Relaxed structures: Ibam SiSe2(110) on Cmcm Sr3Sn2O7(100)

2 cells of SiSe2(110) on 2 of Sr3Sn2O7(100), with [001] along [010]; the film is strained by +0.5% and −1.0% in the plane and +0.3% along its normal. The learned potential PET-MAD placed the film on the substrate, for up to three pairs of terminations. DFT then relaxed up to 6 Å on each side of the interface, with the rest of the substrate held and the rest of the film rigid, and the same atoms of each slab alone.

The interface (56 O, 32 Se, 16 Si, 16 Sn and 24 Sr atoms), relaxed in r2SCAN+rVV10:
144
Lattice="0 5.7909 0 -11.4182 0 0 0 0 53.76" pbc="T T F"
O -9.98 1.78 7.107
O -4.271 1.78 7.107
O -7.148 4.007 7.107
O -1.439 4.007 7.107
Sr -7.147 1.554 7.328
Sr -1.438 1.554 7.328
Sr -9.988 4.234 7.329
Sr -4.279 4.234 7.329
O -5.717 0.005 8.851
O -0.008 0.005 8.851
O -8.573 5.782 8.865
O -2.864 5.782 8.865
Sn -9.992 1.437 9.106
Sn -4.283 1.437 9.106
Sn -7.136 4.35 9.106
Sn -1.427 4.35 9.106
O -11.413 2.9 9.416
O -8.558 2.887 9.424
O -5.704 2.9 9.416
O -2.849 2.887 9.424
O -9.997 1.052 11.125
O -4.288 1.052 11.125
Sr -7.137 1.466 11.136
Sr -1.428 1.466 11.136
Sr -9.987 4.325 11.135
Sr -4.278 4.325 11.135
O -7.136 4.738 11.125
O -1.427 4.738 11.125
O -8.564 2.896 12.846
O -5.709 2.896 12.846
O -2.854 2.896 12.846
O 0 2.896 12.846
Sn -9.991 1.442 13.142
Sn -4.282 1.442 13.142
Sn -7.136 4.349 13.142
Sn -1.427 4.349 13.142
O -8.564 0 13.384
O -5.709 0 13.384
O -2.854 0 13.384
O 0 0 13.384
Sr -7.136 1.51 14.957
Sr -1.427 1.51 14.957
Sr -9.991 4.281 14.957
Sr -4.282 4.281 14.957
O -9.991 1.758 15.168
O -4.282 1.758 15.168
O -7.136 4.033 15.168
O -1.427 4.033 15.168
O -7.136 1.137 17.34
O -1.427 1.137 17.34
O -9.991 4.654 17.34
O -4.282 4.654 17.34
Sr -9.991 1.386 17.551
Sr -4.282 1.386 17.551
Sr -7.136 4.405 17.551
Sr -1.427 4.405 17.551
O -8.564 2.896 19.124
O -5.709 2.896 19.124
O -2.854 2.896 19.124
O 0 2.896 19.124
Sn -7.136 1.453 19.366
Sn -1.427 1.453 19.366
Sn -9.991 4.338 19.366
Sn -4.282 4.338 19.366
O -8.564 0 19.662
O -5.709 0 19.662
O -2.854 0 19.662
O 0 0 19.662
Sr -9.934 1.442 21.373
Sr -4.222 1.438 21.38
O -7.195 1.819 21.386
O -1.493 1.819 21.389
O -10.061 3.97 21.384
O -4.342 3.969 21.389
Sr -7.065 4.346 21.369
Sr -1.364 4.347 21.368
O -11.232 0.221 23.148
O -5.533 0.205 23.146
O -8.372 5.558 23.131
O -2.66 5.56 23.137
Sn -7.188 1.453 23.406
Sn -1.478 1.458 23.415
Sn -10.032 4.331 23.404
Sn -4.314 4.326 23.417
O -8.85 2.641 23.605
O -3.147 2.633 23.626
O -5.981 3.128 23.616
O -0.282 3.139 23.61
Sr -4.519 1.326 25.247
Sr -10.213 1.361 25.246
Sr -7.314 4.444 25.215
Sr -1.58 4.474 25.235
O -7.092 1.145 25.413
O -1.351 1.139 25.419
O -9.927 4.632 25.407
O -4.212 4.664 25.417
Se -3.093 2.903 27.831
Se -8.731 0.045 27.987
Se -5.107 0.056 29.134
Se -10.806 2.889 29.159
Si -3.35 1.455 29.575
Si -3.441 4.355 29.551
Si -9.084 1.481 29.714
Si -9.165 4.385 29.682
Se -1.671 5.753 29.921
Se -7.422 2.976 30.136
Se -3.714 2.908 31.297
Se -9.527 0.032 31.421
Se -5.661 0.017 32.949
Se -11.37 2.912 32.949
Se -1.983 0.004 34.217
Se -7.692 2.899 34.217
Si -5.99 1.461 34.683
Si -0.296 1.465 34.675
Si -6.005 4.361 34.675
Si -0.281 4.356 34.683
Se -10.012 0.029 35.144
Se -4.303 2.924 35.144
Se -6.334 0.014 36.408
Se -0.625 2.909 36.408
Se -2.468 0.017 38.062
Se -8.177 2.912 38.062
Se -10.208 0.004 39.329
Se -4.499 2.899 39.329
Si -8.52 1.465 39.788
Si -2.796 1.461 39.795
Si -8.505 4.356 39.795
Si -2.811 4.361 39.788
Se -6.819 0.029 40.257
Se -1.109 2.924 40.257
Se -3.14 0.014 41.52
Se -8.849 2.909 41.52
Se -10.784 0.041 43.163
Se -5.075 2.936 43.163
Se -7.102 0.042 44.513
Se -1.393 2.937 44.513
Si -11.096 1.488 44.894
Si -5.386 1.488 44.894
Si -11.095 4.384 44.894
Si -5.386 4.383 44.894
Se -3.677 0.042 45.303
Se -9.387 2.937 45.303
Se -11.406 0.041 46.619
Se -5.697 2.936 46.619

The strained slab of Ibam SiSe2(110) alone (32 Se and 16 Si atoms), relaxed in r2SCAN+rVV10:
48
Lattice="0 5.7909 0 -11.4182 0 0 0 0 32" pbc="T T F"
Se -3.094 2.874 6.623
Se -8.803 5.77 6.621
Se -10.82 2.875 7.927
Se -5.113 5.77 7.928
Si -9.113 1.424 8.348
Si -3.404 1.428 8.349
Si -9.113 4.324 8.348
Si -3.405 4.32 8.349
Se -7.396 2.874 8.73
Se -1.686 5.769 8.731
Se -3.72 2.873 10.083
Se -9.429 5.769 10.083
Se -11.359 2.874 11.713
Se -5.65 5.769 11.713
Se -7.681 2.861 12.98
Se -1.972 5.756 12.98
Si -5.978 1.422 13.446
Si -0.284 1.427 13.439
Si -5.993 4.322 13.439
Si -0.269 4.318 13.446
Se -4.292 2.886 13.908
Se -10.001 5.781 13.908
Se -0.613 2.871 15.172
Se -6.322 5.766 15.172
Se -8.166 2.874 16.825
Se -2.457 5.769 16.825
Se -4.487 2.861 18.093
Se -10.196 5.756 18.093
Si -8.509 1.427 18.551
Si -2.785 1.422 18.558
Si -8.494 4.318 18.558
Si -2.8 4.322 18.551
Se -1.098 2.886 19.02
Se -6.807 5.781 19.02
Se -8.838 2.871 20.284
Se -3.129 5.766 20.284
Se -10.773 0.002 21.927
Se -5.064 2.898 21.927
Se -7.091 0.003 23.277
Se -1.382 2.899 23.277
Si -11.084 1.449 23.658
Si -5.375 1.45 23.657
Si -11.084 4.345 23.657
Si -5.375 4.345 23.658
Se -3.666 0.003 24.067
Se -9.375 2.899 24.067
Se -11.395 0.002 25.382
Se -5.686 2.898 25.382
